Relaxed point defects in Sr2HfGeO6 (I4/m)

Each is one defect in a periodic cell, named by the atoms that it adds and removes. Nearby atoms may have rearranged, and its site needn't be the most stable one. Unless it was free, the lattice is the bulk crystal's, which may come from another functional.

One interstitial Cu atom (CuGe6Hf6O36Sr12, charge +1), loosely relaxed in r2SCAN:
61
Lattice="-2.7861 -8.3583 3.9597 -8.3583 2.7861 3.9597 -8.3583 -2.7861 -3.9597" pbc="T T T"
Sr -8.32 -5.5 -1.981
Sr -11.137 -2.79 -2.016
O -8.418 -2.662 -1.961
O -6.933 -4.014 -0.166
O -12.492 -3.993 -0.107
O -1.557 -1.323 -0.052
Hf -11.131 -0.041 -0.052
O -12.678 -6.884 0.043
Hf -11.153 -5.505 0.025
Hf -5.592 -5.523 -0.014
O -9.59 -4.195 -0.042
Ge -13.926 -2.766 -0.017
Ge -8.362 -2.765 -0.027
O -4.23 -1.533 0.026
O -12.698 -1.342 -0.002
O -7.126 -1.339 0.024
O -9.754 -7.038 0.088
O -7.07 -6.936 0.093
O -15.359 -1.506 0.106
O -9.793 -1.548 0.078
O -13.867 -8.479 1.885
O -8.378 -8.504 1.884
Sr -11.135 -8.339 1.941
Cu -4.306 -6.835 1.94
O -13.881 -2.858 1.91
O -8.291 -2.869 1.895
O -2.725 -2.763 1.902
Sr -13.987 -0.022 1.914
Sr -8.353 -5.553 1.955
Sr -13.934 -5.547 1.997
O -16.671 -5.388 2.046
Sr -11.146 -2.756 1.994
Sr -5.549 -2.74 1.963
O -11.201 -0.018 2.032
Sr -8.368 -0.005 1.964
O -5.627 0.112 2.027
O -11.194 -5.427 2.053
O -5.737 -5.312 2.068
O -17.997 -6.947 3.83
O -9.702 -6.815 3.768
O -4.142 -6.756 3.828
O -12.4 -7.009 3.905
O -6.823 -6.997 3.876
O -15.31 -6.86 3.85
Ge -16.705 -5.551 3.947
Ge -11.108 -5.587 3.938
Hf -8.311 -2.77 3.922
O -6.799 -1.406 3.893
O -9.691 -1.224 3.909
Hf -8.395 -8.337 3.959
Ge -5.612 -5.509 3.978
O -12.566 -4.338 4.037
O -9.878 -4.109 4.015
O -12.371 -1.438 3.983
Ge -11.143 0.005 3.951
O -7.012 -4.294 4.135
O -10.986 -5.776 5.819
Sr -14.262 -5.939 5.939
Sr -8.369 -5.56 5.934
Sr -10.767 -2.449 5.931
Hf -11.141 -5.562 7.859

One interstitial Cu atom (CuGe6Hf6O36Sr12, charge +3), loosely relaxed in r2SCAN:
61
Lattice="-2.7861 -8.3583 3.9597 -8.3583 2.7861 3.9597 -8.3583 -2.7861 -3.9597" pbc="T T T"
Hf -8.358 -2.822 -3.907
Sr -11.169 -2.764 -1.958
O -8.34 -2.768 -1.894
O -12.684 -6.919 -0.173
O -9.801 -7.122 -0.023
O -7.113 -6.918 0.036
O -9.605 -4.228 -0.042
O -12.502 -4.038 -0.019
O -6.916 -4.024 0.018
Ge -13.916 -2.756 -0.005
Ge -8.375 -2.774 -0.021
O -9.814 -1.552 -0.015
O -15.364 -1.542 0.039
O -4.232 -1.549 0.003
O -12.679 -1.339 -0.048
O -7.13 -1.317 0.017
Hf -11.089 -5.524 0.079
O -1.556 -1.368 0.08
O -4.032 -4.228 0.163
O -8.375 -8.377 1.891
O -13.879 -8.296 1.889
O -2.901 -2.872 1.908
Sr -16.712 -2.821 1.948
O -8.408 -2.771 1.901
O -13.872 -2.745 1.908
Sr -5.946 -2.391 1.925
Sr -13.949 0.027 1.944
Sr -11.126 -8.385 2.013
Sr -13.954 -5.584 1.973
O -11.203 -5.615 2.047
Sr -8.362 -5.538 2.006
O -5.456 -5.491 2.046
Cu -4.178 -4.182 1.974
Sr -11.121 -2.775 1.981
Sr -8.383 0.054 1.971
O -5.587 0.058 2.028
O -16.668 -5.588 2.055
O -11.195 -0.061 2.066
Hf -8.358 -8.323 3.902
O -17.944 -7.042 3.94
O -6.802 -6.991 3.877
O -9.711 -6.817 3.916
O -6.976 -4.316 3.934
O -9.868 -4.183 3.923
Hf -13.986 -2.835 3.875
Ge -11.125 0.038 3.909
Hf -13.931 -8.359 3.957
O -12.395 -7.022 4.002
O -15.26 -6.807 3.97
O -4.126 -6.81 3.954
Ge -16.701 -5.585 3.977
Ge -11.159 -5.604 3.96
Ge -5.591 -5.611 4.005
O -12.574 -4.323 3.972
Hf -8.358 -2.787 3.957
O -6.85 -1.39 3.992
O -9.741 -1.259 3.98
Sr -13.905 -5.596 5.913
O -11.131 -5.631 5.887
Sr -8.335 -5.626 5.945
Sr -10.769 -3.185 5.993

One interstitial Cu atom (CuGe6Hf6O36Sr12, charge -1), loosely relaxed in r2SCAN:
61
Lattice="-2.7861 -8.3583 3.9597 -8.3583 2.7861 3.9597 -8.3583 -2.7861 -3.9597" pbc="T T T"
Hf -8.389 -2.799 -3.912
O -8.294 -2.798 -1.866
Sr -8.32 -5.551 -1.816
Sr -11.21 -2.677 -1.8
O -9.855 -7.137 -0.137
O -4.563 -1.633 -0.115
Ge -8.398 -8.367 -0.015
O -12.719 -6.893 0.042
Hf -11.177 -5.574 0.005
O -9.543 -4.267 0.036
O -6.837 -3.998 0.035
Ge -13.948 -2.854 0.038
Ge -8.345 -2.793 0.042
O -15.414 -1.576 -0.03
Hf -11.166 0.007 0.016
O -7.2 -6.927 0.104
Ge -2.895 -2.305 0.055
O -9.855 -1.594 0.063
O -12.731 -1.34 0.088
O -7.227 -1.281 0.058
O -1.827 -0.841 0.108
O -12.416 -3.949 0.213
O -14.026 -8.396 1.905
O -8.517 -8.34 1.901
Sr -5.668 -8.305 1.9
Sr -11.092 -2.98 1.887
O -8.368 -2.871 1.928
O -14.119 -2.807 1.927
Sr -13.969 -0.037 1.926
Sr -8.381 0.066 1.865
O -11.081 0.36 1.931
Sr -11.148 -8.353 1.973
Sr -13.921 -5.653 1.971
Sr -8.372 -5.573 2.026
Sr -5.568 -2.845 1.977
Sr -2.84 -5.795 2.116
O -16.648 -5.591 2.057
O -11.034 -5.588 2.067
O -5.515 -5.628 2.07
O -3.065 -2.381 2.073
O -5.508 -0.001 2.079
O -12.332 -7.115 3.79
O -6.797 -7.099 3.922
O -17.983 -7.034 3.907
O -15.332 -6.82 3.941
O -12.747 -4.566 3.91
O -7.029 -4.455 3.931
O -12.224 -2.003 3.921
O -6.491 -1.707 3.92
Hf -8.427 -8.325 3.98
Ge -11.186 -5.606 3.962
Ge -5.568 -5.611 3.975
Hf -13.942 -2.867 3.954
Hf -8.262 -2.812 3.978
Cu -10.472 -1.476 3.998
O -8.811 -0.918 3.983
O -9.724 -6.802 4.062
O -4.034 -6.689 4.063
O -9.924 -4.201 4.064
O -11.297 -5.63 5.899
Sr -8.372 -5.57 5.962

One interstitial Cu atom (CuGe6Hf6O36Sr12, charge -3), loosely relaxed in r2SCAN:
61
Lattice="-2.7861 -8.3583 3.9597 -8.3583 2.7861 3.9597 -8.3583 -2.7861 -3.9597" pbc="T T T"
Sr -11.209 -2.677 -2.013
Sr -8.417 -5.526 -1.913
O -8.281 -2.774 -1.842
O -12.531 -3.888 -0.271
O -9.66 -4.202 -0.176
Ge -14.005 -2.765 -0.097
O -9.828 -1.529 -0.098
Hf -5.645 -5.589 0.014
Hf -11.236 -5.477 0.029
O -6.917 -3.986 0.049
Ge -8.389 -2.809 0.021
Hf -5.525 -0.075 -0.018
Hf -0.098 -0.148 0.041
O -12.795 -6.869 0.14
O -15.531 -1.733 0.103
O -4.279 -1.713 0.14
O -12.774 -1.246 0.094
O -7.125 -1.391 0.168
O -7.287 -6.661 0.327
O -1.728 -1.355 0.337
O -10.075 -6.933 0.568
Sr -11.229 -2.598 1.626
O -15.97 -4.938 1.758
O -8.252 -8.707 1.949
O -14.154 -8.442 1.866
O -11.352 -4.974 1.927
O -2.835 -3.12 1.94
O -13.964 -2.876 1.875
O -8.623 -2.904 1.88
Sr -8.349 -0.08 1.926
Sr -5.62 -8.393 2.014
Sr -13.778 -5.56 2.003
Sr -8.554 -5.507 1.995
Sr -5.525 -2.906 1.959
Sr -14 -0.042 1.955
O -11.086 0.127 2.018
O -5.539 0.379 1.978
Sr -11.04 -8.555 2.064
O -5.38 -5.451 2.074
Sr -2.643 -5.519 2.681
O -6.724 -1.415 3.387
O -12.319 -7.159 3.642
O -9.676 -7.054 3.626
O -12.283 -1.564 3.746
O -6.787 -7.062 3.779
O -7.115 -4.384 3.849
O -9.579 -1.081 3.848
Hf -13.953 -8.289 3.907
O -18.014 -7.405 3.946
O -15.078 -6.685 3.876
Ge -5.633 -5.561 3.939
Ge -16.631 -5.492 3.916
Ge -11.101 -5.752 3.979
Hf -8.276 -2.655 3.987
Ge -11.131 -0.073 4.006
O -4.165 -6.836 4.085
O -13.037 -4.505 4.079
Cu -11.391 -3.415 4.124
O -9.672 -3.659 4.937
O -11.467 -6.022 6.026
Sr -8.392 -5.474 5.964

One interstitial Cu atom (CuGe6Hf6O36Sr12, charge -2, atomic moments summing to 0.7 μB), loosely relaxed in r2SCAN:
61
Lattice="-2.7861 -8.3583 3.9597 -8.3583 2.7861 3.9597 -8.3583 -2.7861 -3.9597" pbc="T T T"
O -8.222 -2.876 -1.875
Sr -11.159 -2.733 -1.909
Sr -8.386 -5.504 -1.739
O -4.294 -1.415 -0.407
O -9.78 -7.048 -0.25
O -15.275 -1.497 -0.163
O -9.716 -1.433 -0.156
Ge -2.963 -2.601 -0.106
Ge -8.403 -8.368 0
Hf -11.217 -5.527 0.014
O -9.723 -4.123 -0.029
Ge -13.916 -2.897 0.034
Hf -0.04 -0.106 0.047
O -12.643 -6.994 0.149
Ge -8.399 -2.801 0.054
O -7.047 -1.479 0.103
O -1.693 -1.141 0.096
O -7.094 -7.038 0.168
O -7.147 -4.221 0.229
O -12.644 -1.419 0.162
O -12.422 -3.969 0.468
O -14.177 -8.349 1.906
O -8.689 -8.259 1.898
O -14.327 -2.914 1.897
Sr -5.596 -2.92 1.852
O -8.562 -2.732 1.94
Sr -14.036 0.011 1.876
Sr -8.369 -0.007 1.878
Sr -11.205 -8.335 1.987
Sr -13.875 -5.559 1.989
Sr -8.411 -5.571 2.019
O -5.362 -5.635 2.039
O -5.367 -0.044 2.049
O -10.88 0.086 1.955
O -16.42 -5.717 2.092
O -10.946 -5.667 2.086
Sr -11.147 -2.717 2.07
O -3.27 -2.347 2.112
Sr -2.896 -5.914 2.212
O -12.897 -1.28 3.5
O -6.959 -4.399 3.747
O -6.877 -7.008 3.828
O -12.513 -6.906 3.787
O -12.485 -4.228 3.827
O -6.379 -1.78 3.779
O -18.065 -6.978 3.869
Hf -13.974 -2.814 3.929
Hf -8.404 -8.352 3.96
Hf -13.983 -8.349 3.954
Ge -11.14 -5.578 3.955
Ge -5.587 -5.599 3.966
Hf -8.196 -2.771 3.991
O -8.579 -0.826 4.035
O -9.747 -4.333 4.101
O -15.411 -6.915 4.194
O -9.837 -6.949 4.152
O -4.177 -6.847 4.184
Cu -10.242 -1.485 4.546
Sr -13.974 -5.582 5.913
O -11.368 -5.617 5.885
Sr -8.397 -5.58 5.94

One interstitial Cu atom (CuGe6Hf6O36Sr12, atomic moments summing to 1 μB), loosely relaxed in r2SCAN:
61
Lattice="-2.7861 -8.3583 3.9597 -8.3583 2.7861 3.9597 -8.3583 -2.7861 -3.9597" pbc="T T T"
Sr -8.362 -5.535 -2.005
Sr -11.121 -2.794 -2.041
O -8.526 -2.642 -1.975
O -6.965 -4.017 -0.463
O -12.426 -3.958 -0.212
Ge -8.345 -2.797 -0.065
O -1.55 -1.336 -0.053
O -7.101 -6.919 -0.019
Hf -11.157 -5.526 0.024
O -9.579 -4.221 -0.004
Ge -13.897 -2.797 -0.034
O -4.22 -1.563 0.032
O -7.119 -1.375 -0.031
O -12.681 -1.336 -0.048
Hf -11.111 -0.049 -0.019
O -9.805 -7.106 0.119
O -12.762 -6.72 0.1
O -15.322 -1.576 0.144
O -9.764 -1.552 0.14
O -6.068 -5.013 1.773
O -13.751 -2.936 1.847
O -13.76 -8.51 1.948
O -8.283 -8.464 1.874
Sr -11.141 -8.373 1.941
Sr -8.406 -5.588 1.946
O -8.214 -2.908 1.879
O -2.693 -2.845 1.903
Sr -13.923 0.007 1.881
Sr -8.338 -0.026 1.948
Sr -13.947 -5.533 2.032
O -16.731 -5.399 2.041
Sr -11.116 -2.766 1.968
Sr -5.516 -2.684 1.956
O -11.206 -0.014 2.038
O -5.701 0.069 2.017
O -11.29 -5.373 2.091
Cu -4.797 -6.363 2.206
O -15.229 -6.832 3.842
O -9.731 -6.83 3.755
O -3.747 -6.702 3.769
Hf -8.393 -8.359 3.929
O -17.827 -7.072 3.892
Ge -16.683 -5.572 3.937
Hf -8.311 -2.78 3.909
Hf -13.973 -2.71 3.859
O -12.346 -1.466 3.942
O -6.765 -1.465 3.917
O -9.676 -1.235 3.864
O -6.849 -7.094 4.008
O -12.403 -6.995 3.964
Ge -11.147 -5.559 3.991
O -9.908 -4.104 3.974
Ge -11.138 -0.021 3.953
Ge -5.656 -5.434 4.099
O -12.62 -4.305 4.313
O -7.103 -4.321 4.293
O -10.947 -5.784 5.843
Sr -14.104 -5.917 5.915
Sr -10.795 -2.621 5.899
Sr -8.381 -5.635 5.955
Hf -11.092 -5.596 7.87

One interstitial Cu atom (CuGe6Hf6O36Sr12, charge +2, atomic moments summing to 0.9 μB), loosely relaxed in r2SCAN:
61
Lattice="-2.7861 -8.3583 3.9597 -8.3583 2.7861 3.9597 -8.3583 -2.7861 -3.9597" pbc="T T T"
Hf -8.359 -2.825 -3.912
Sr -11.167 -2.783 -1.968
O -8.343 -2.776 -1.896
O -12.692 -6.922 -0.086
O -9.801 -7.129 -0.026
O -7.117 -6.914 0.017
Hf -11.107 -5.539 0.049
O -9.599 -4.232 -0.022
O -12.503 -4.029 -0.014
O -6.916 -4.017 0.022
Ge -13.923 -2.76 0.008
Ge -8.38 -2.778 -0.018
O -9.818 -1.556 -0.016
O -15.369 -1.548 0.039
O -4.238 -1.542 -0.002
O -1.551 -1.355 0.027
O -12.689 -1.336 -0.024
O -7.136 -1.316 0.015
O -8.373 -8.369 1.892
O -13.911 -8.327 1.898
O -13.896 -2.762 1.913
O -8.402 -2.766 1.903
O -2.836 -2.806 1.899
Sr -5.934 -2.402 1.924
Sr -11.14 -8.373 1.993
Sr -13.939 -5.587 1.964
O -11.179 -5.598 2.041
Sr -8.351 -5.54 1.992
Cu -4.177 -4.183 1.974
Sr -16.724 -2.82 1.962
Sr -11.136 -2.773 1.99
Sr -13.936 0.014 1.963
Sr -8.395 0.056 1.976
O -5.596 0.052 2.037
O -16.673 -5.594 2.053
O -5.522 -5.556 2.055
O -11.164 -0.032 2.057
Hf -8.358 -8.321 3.908
O -17.939 -7.043 3.942
O -6.808 -7.004 3.929
O -9.706 -6.812 3.917
Ge -11.152 -5.599 3.947
O -6.993 -4.321 3.939
O -9.872 -4.173 3.925
Hf -13.968 -2.821 3.905
Ge -11.13 0.029 3.92
Hf -13.931 -8.359 3.957
O -12.386 -7.024 3.978
O -15.257 -6.803 3.972
O -4.12 -6.818 3.958
Ge -16.695 -5.582 3.974
Ge -5.587 -5.603 3.994
O -12.573 -4.331 3.968
Hf -8.358 -2.787 3.958
O -12.382 -1.438 4.036
O -6.845 -1.4 3.989
O -9.723 -1.253 3.975
Sr -13.907 -5.577 5.923
O -11.121 -5.625 5.878
Sr -8.322 -5.628 5.941
Sr -10.781 -3.173 5.991
